Relaxed structures from a DFT study of HfI4 adsorbed on Co(0001), with a full layer of H in fcc hollows

They can include metastable forms and reference structures, such as a clean host or a free molecule. Learned potentials proposed many of the starting structures, and made any amorphous part.

A slab (Co64H16HfI4, net moment 115.7 μB), relaxed in r2SCAN+rVV10 with the first 32 atoms held:
85
Lattice="9.8533 0 0 -4.9267 8.5332 0 0 0 28" pbc="T T F"
Co 0 1.422 5
Co 2.463 1.422 5
Co 4.927 1.422 5
Co 7.39 1.422 5
Co -1.232 3.555 5
Co 1.232 3.555 5
Co 3.695 3.555 5
Co 6.158 3.555 5
Co -2.463 5.689 5
Co 0 5.689 5
Co 2.463 5.689 5
Co 4.927 5.689 5
Co -3.695 7.822 5
Co -1.232 7.822 5
Co 1.232 7.822 5
Co 3.695 7.822 5
Co 1.232 0.711 7.001
Co 3.695 0.711 7.001
Co 6.158 0.711 7.001
Co 8.622 0.711 7.001
Co 0 2.844 7.001
Co 2.463 2.844 7.001
Co 4.927 2.844 7.001
Co 7.39 2.844 7.001
Co -1.232 4.978 7.001
Co 1.232 4.978 7.001
Co 3.695 4.978 7.001
Co 6.158 4.978 7.001
Co -2.463 7.111 7.001
Co 0 7.111 7.001
Co 2.463 7.111 7.001
Co 4.927 7.111 7.001
Co -0.024 1.437 9.051
Co 2.439 1.436 9.051
Co 4.902 1.437 9.056
Co 7.365 1.436 9.05
Co -1.257 3.569 9.054
Co 1.208 3.569 9.055
Co 3.671 3.569 9.055
Co 6.133 3.569 9.056
Co -2.488 5.701 9.054
Co -0.024 5.702 9.053
Co 2.439 5.701 9.055
Co 4.902 5.702 9.051
Co -3.718 7.835 9.051
Co -1.255 7.836 9.054
Co 1.207 7.836 9.054
Co 3.67 7.835 9.051
Co 1.198 0.721 11.033
Co 3.677 0.726 11.037
Co 6.128 0.727 11.038
Co 8.608 0.718 11.03
Co -0.022 2.861 11.024
Co 2.443 2.86 11.039
Co 4.903 2.858 11.04
Co 7.361 2.862 11.038
Co -1.258 4.989 11.043
Co 1.21 4.99 11.04
Co 3.671 4.987 11.038
Co 6.136 4.985 11.037
Co -2.482 7.122 11.023
Co -0.024 7.127 11.043
Co 2.437 7.121 11.024
Co 4.901 7.135 11.033
H 2.44 0.022 11.939
H 7.371 0.023 11.938
H 1.219 2.137 11.945
H 8.592 2.138 11.937
H 3.685 6.408 11.945
H 6.127 6.408 11.938
H 4.907 0.007 11.977
H 9.834 0.011 11.987
H 3.673 2.144 11.968
H 6.14 2.143 11.969
H -0.021 4.285 11.96
H 2.44 4.28 11.972
H 4.906 4.28 11.968
H 7.374 4.28 11.977
H -1.245 6.407 11.962
H 1.204 6.408 11.959
I -0.076 2.544 15.044
I -2.816 7.286 15.046
I 2.66 7.287 15.041
Hf 9.775 0.017 15.897
I 9.771 0.017 18.556

A slab (Co64H16HfI4, net moment 115.7 μB), relaxed in r2SCAN+rVV10 with the first 32 atoms held:
85
Lattice="9.8533 0 0 -4.9267 8.5332 0 0 0 28" pbc="T T F"
Co 0 1.422 5
Co 2.463 1.422 5
Co 4.927 1.422 5
Co 7.39 1.422 5
Co -1.232 3.555 5
Co 1.232 3.555 5
Co 3.695 3.555 5
Co 6.158 3.555 5
Co -2.463 5.689 5
Co 0 5.689 5
Co 2.463 5.689 5
Co 4.927 5.689 5
Co -3.695 7.822 5
Co -1.232 7.822 5
Co 1.232 7.822 5
Co 3.695 7.822 5
Co 1.232 0.711 7.001
Co 3.695 0.711 7.001
Co 6.158 0.711 7.001
Co 8.622 0.711 7.001
Co 0 2.844 7.001
Co 2.463 2.844 7.001
Co 4.927 2.844 7.001
Co 7.39 2.844 7.001
Co -1.232 4.978 7.001
Co 1.232 4.978 7.001
Co 3.695 4.978 7.001
Co 6.158 4.978 7.001
Co -2.463 7.111 7.001
Co 0 7.111 7.001
Co 2.463 7.111 7.001
Co 4.927 7.111 7.001
Co -3.718 7.835 9.047
Co -0.024 1.436 9.053
Co 2.44 1.436 9.052
Co 4.904 1.436 9.054
Co 7.365 1.436 9.054
Co -1.256 3.568 9.053
Co 1.208 3.569 9.056
Co 3.672 3.568 9.053
Co 6.135 3.567 9.054
Co -2.487 5.7 9.052
Co -0.023 5.701 9.056
Co 2.439 5.701 9.056
Co 4.903 5.701 9.052
Co -1.254 7.835 9.053
Co 1.208 7.835 9.053
Co 3.67 7.835 9.053
Co 1.206 0.728 11.031
Co 3.675 0.723 11.025
Co 6.133 0.729 11.042
Co 8.598 0.723 11.025
Co -0.017 2.857 11.037
Co 2.434 2.858 11.039
Co 4.909 2.855 11.039
Co 7.36 2.857 11.041
Co -1.254 4.994 11.042
Co 1.209 4.99 11.038
Co 3.67 4.995 11.042
Co 6.136 4.985 11.024
Co -2.479 7.121 11.025
Co -0.026 7.121 11.043
Co 2.443 7.119 11.039
Co 4.897 7.124 11.029
H 2.432 0.006 11.937
H 9.846 0.004 11.946
H 3.674 2.153 11.947
H 8.6 2.154 11.947
H 6.137 6.421 11.928
H 4.914 0.007 11.961
H 7.361 0.007 11.95
H 1.212 2.137 11.975
H 6.14 2.143 11.984
H -0.022 4.277 11.964
H 2.445 4.276 11.968
H 4.9 4.275 11.955
H 7.377 4.274 11.961
H -1.255 6.412 11.977
H 1.211 6.412 11.964
H 3.681 6.413 11.977
I 8.768 0.705 15.053
I 3.288 0.787 15.052
I 6.1 5.493 15.054
Hf -3.802 8.018 15.911
I -3.801 8.017 18.57

A slab (Co64H16HfI4, net moment 114.5 μB), relaxed in r2SCAN+rVV10 with the first 32 atoms held:
85
Lattice="9.8533 0 0 -4.9267 8.5332 0 0 0 28" pbc="T T F"
Co 0 1.422 5
Co 2.463 1.422 5
Co 4.927 1.422 5
Co 7.39 1.422 5
Co -1.232 3.555 5
Co 1.232 3.555 5
Co 3.695 3.555 5
Co 6.158 3.555 5
Co -2.463 5.689 5
Co 0 5.689 5
Co 2.463 5.689 5
Co 4.927 5.689 5
Co -3.695 7.822 5
Co -1.232 7.822 5
Co 1.232 7.822 5
Co 3.695 7.822 5
Co 1.232 0.711 7.001
Co 3.695 0.711 7.001
Co 6.158 0.711 7.001
Co 8.622 0.711 7.001
Co 0 2.844 7.001
Co 2.463 2.844 7.001
Co 4.927 2.844 7.001
Co 7.39 2.844 7.001
Co -1.232 4.978 7.001
Co 1.232 4.978 7.001
Co 3.695 4.978 7.001
Co 6.158 4.978 7.001
Co -2.463 7.111 7.001
Co 0 7.111 7.001
Co 2.463 7.111 7.001
Co 4.927 7.111 7.001
Co -0.047 1.429 9.048
Co 2.457 1.424 9.043
Co 4.912 1.438 9.031
Co 7.361 1.437 9.041
Co -1.253 3.577 9.047
Co 3.658 3.562 9.049
Co 6.131 3.575 9.039
Co -2.488 5.693 9.029
Co 2.433 5.705 9.04
Co 4.901 5.7 9.044
Co -3.728 7.844 9.046
Co -1.253 7.824 9.025
Co 1.198 7.839 9.042
Co 3.666 7.83 9.04
Co 1.201 3.601 9.052
Co -0.034 5.715 9.062
H 1.205 2.155 10.131
Co 3.709 0.721 10.964
Co 6.154 0.743 11.037
Co 8.564 0.701 10.995
Co 4.933 2.866 11.025
Co 7.34 2.851 10.996
Co 1.192 5.027 11.038
Co 3.693 4.986 11.002
Co 6.121 4.998 11.014
Co -2.503 7.092 10.98
Co 2.436 7.137 11.017
Co 4.9 7.094 11.014
Co 1.204 0.714 11.14
Co -1.242 4.998 11.053
Co -0.017 7.135 11.066
Co -0.032 2.859 11.166
Co 2.442 2.855 11.155
H 4.955 0.002 11.933
H 8.526 2.143 11.922
H 3.748 2.166 11.923
H 2.459 4.324 11.93
H 7.364 4.271 11.897
H 3.675 6.415 11.919
H -2.461 8.494 11.868
H 4.873 8.479 11.911
H 7.359 0.026 11.975
H 6.123 2.141 11.984
H 4.921 4.26 11.962
H -1.253 6.438 12.022
H 6.118 6.411 11.958
H -0.058 4.374 12.098
H 1.175 6.435 12.055
I 1.219 2.036 13.455
Hf -0.081 5.955 13.715
I 2.317 5.616 14.919
I -0.768 8.303 14.86
I -1.857 4.339 14.956

A slab (Co64H16HfI4, net moment 98.7 μB), relaxed in rev-vdW-DF2 with the first 32 atoms held:
85
Lattice="9.8918 0 0 -4.9459 8.5665 0 0 0 28.1092" pbc="T T F"
Co 0 1.428 5.019
Co 2.473 1.428 5.019
Co 4.946 1.428 5.019
Co 7.419 1.428 5.019
Co -1.237 3.569 5.019
Co 1.237 3.569 5.019
Co 3.709 3.569 5.019
Co 6.182 3.569 5.019
Co -2.473 5.711 5.019
Co 0 5.711 5.019
Co 2.473 5.711 5.019
Co 4.946 5.711 5.019
Co -3.709 7.853 5.019
Co -1.237 7.853 5.019
Co 1.237 7.853 5.019
Co 3.709 7.853 5.019
Co 1.237 0.714 7.028
Co 3.709 0.714 7.028
Co 6.182 0.714 7.028
Co 8.656 0.714 7.028
Co 0 2.855 7.028
Co 2.473 2.855 7.028
Co 4.946 2.855 7.028
Co 7.419 2.855 7.028
Co -1.237 4.997 7.028
Co 1.237 4.997 7.028
Co 3.709 4.997 7.028
Co 6.182 4.997 7.028
Co -2.473 7.139 7.028
Co 0 7.139 7.028
Co 2.473 7.139 7.028
Co 4.946 7.139 7.028
Co -0.001 1.429 9.045
Co 2.472 1.429 9.048
Co 4.944 1.429 9.048
Co 7.417 1.429 9.047
Co -1.238 3.57 9.048
Co 1.236 3.57 9.048
Co 3.708 3.57 9.048
Co 6.18 3.57 9.048
Co -2.474 5.711 9.048
Co -0.001 5.712 9.049
Co 2.472 5.711 9.048
Co 4.944 5.711 9.048
Co -3.71 7.853 9.046
Co -1.237 7.854 9.048
Co 1.235 7.854 9.048
Co 3.708 7.853 9.045
Co 1.233 0.715 11.025
Co 3.709 0.716 11.031
Co 6.179 0.716 11.03
Co 8.654 0.714 11.024
Co -0.002 2.857 11.027
Co 2.472 2.857 11.031
Co 4.944 2.857 11.033
Co 7.415 2.857 11.03
Co -1.239 4.998 11.032
Co 1.235 4.998 11.031
Co 3.708 4.997 11.031
Co 6.18 4.997 11.03
Co -2.474 7.139 11.027
Co -0.003 7.14 11.032
Co 2.471 7.14 11.027
Co 4.943 7.141 11.025
H 2.466 0.01 11.944
H 7.416 0.011 11.944
H 1.236 2.139 11.947
H 8.644 2.139 11.943
H 3.711 6.426 11.947
H 6.17 6.426 11.944
H 4.941 0.001 11.957
H 9.886 0.003 11.952
H 3.703 2.144 11.957
H 6.179 2.144 11.956
H -0.005 4.29 11.952
H 2.466 4.287 11.957
H 4.941 4.287 11.956
H 7.416 4.287 11.957
H -1.239 6.426 11.954
H 1.228 6.426 11.951
I -0.121 2.563 15.072
I -2.874 7.334 15.072
I 2.634 7.334 15.071
Hf 9.771 0.033 15.939
I 9.768 0.032 18.607

A slab (Co64H16HfI4, net moment 100.5 μB), relaxed in vdW-DF2 with the first 32 atoms held:
85
Lattice="10.2031 0 0 -5.1016 8.8362 0 0 0 28.994" pbc="T T F"
Co 0 1.472 5.178
Co 2.55 1.472 5.178
Co 5.102 1.472 5.178
Co 7.652 1.472 5.178
Co -1.276 3.681 5.178
Co 1.276 3.681 5.178
Co 3.826 3.681 5.178
Co 6.377 3.681 5.178
Co -2.55 5.891 5.178
Co 0 5.891 5.178
Co 2.55 5.891 5.178
Co 5.102 5.891 5.178
Co -3.826 8.1 5.178
Co -1.276 8.1 5.178
Co 1.276 8.1 5.178
Co 3.826 8.1 5.178
Co 1.276 0.736 7.25
Co 3.826 0.736 7.25
Co 6.377 0.736 7.25
Co 8.928 0.736 7.25
Co 0 2.945 7.25
Co 2.55 2.945 7.25
Co 5.102 2.945 7.25
Co 7.652 2.945 7.25
Co -1.276 5.155 7.25
Co 1.276 5.155 7.25
Co 3.826 5.155 7.25
Co 6.377 5.155 7.25
Co -2.55 7.363 7.25
Co 0 7.363 7.25
Co 2.55 7.363 7.25
Co 5.102 7.363 7.25
Co -0.003 1.474 9.33
Co 2.549 1.475 9.332
Co 5.099 1.475 9.334
Co 7.649 1.475 9.332
Co -1.279 3.684 9.333
Co 1.273 3.684 9.333
Co 3.824 3.683 9.334
Co 6.373 3.683 9.334
Co -2.554 5.891 9.333
Co -0.003 5.892 9.334
Co 2.548 5.891 9.333
Co 5.099 5.891 9.332
Co -3.829 8.101 9.33
Co -1.277 8.102 9.333
Co 1.272 8.102 9.333
Co 3.823 8.101 9.329
Co 1.27 0.738 11.373
Co 3.823 0.74 11.381
Co 6.371 0.74 11.381
Co 8.924 0.738 11.372
Co -0.004 2.948 11.375
Co 2.548 2.949 11.381
Co 5.097 2.948 11.384
Co 7.646 2.949 11.38
Co -1.28 5.157 11.382
Co 1.271 5.157 11.382
Co 3.822 5.155 11.381
Co 6.372 5.155 11.381
Co -2.554 7.365 11.375
Co -0.005 7.366 11.382
Co 2.546 7.365 11.375
Co 5.097 7.367 11.373
H 2.541 0.01 12.263
H 5.093 0.003 12.277
H 7.646 0.01 12.262
H 10.195 0.004 12.27
H 1.27 2.21 12.263
H 3.817 2.213 12.276
H 6.37 2.213 12.277
H 8.916 2.209 12.262
H -0.008 4.425 12.272
H 2.541 4.423 12.277
H 5.093 4.424 12.276
H 7.646 4.424 12.277
H -1.282 6.63 12.273
H 1.265 6.631 12.272
H 3.823 6.631 12.263
H 6.363 6.631 12.262
I -0.065 2.586 15.582
I -2.932 7.55 15.582
I 2.8 7.552 15.58
Hf 10.138 0.005 16.472
I 10.135 0.004 19.194
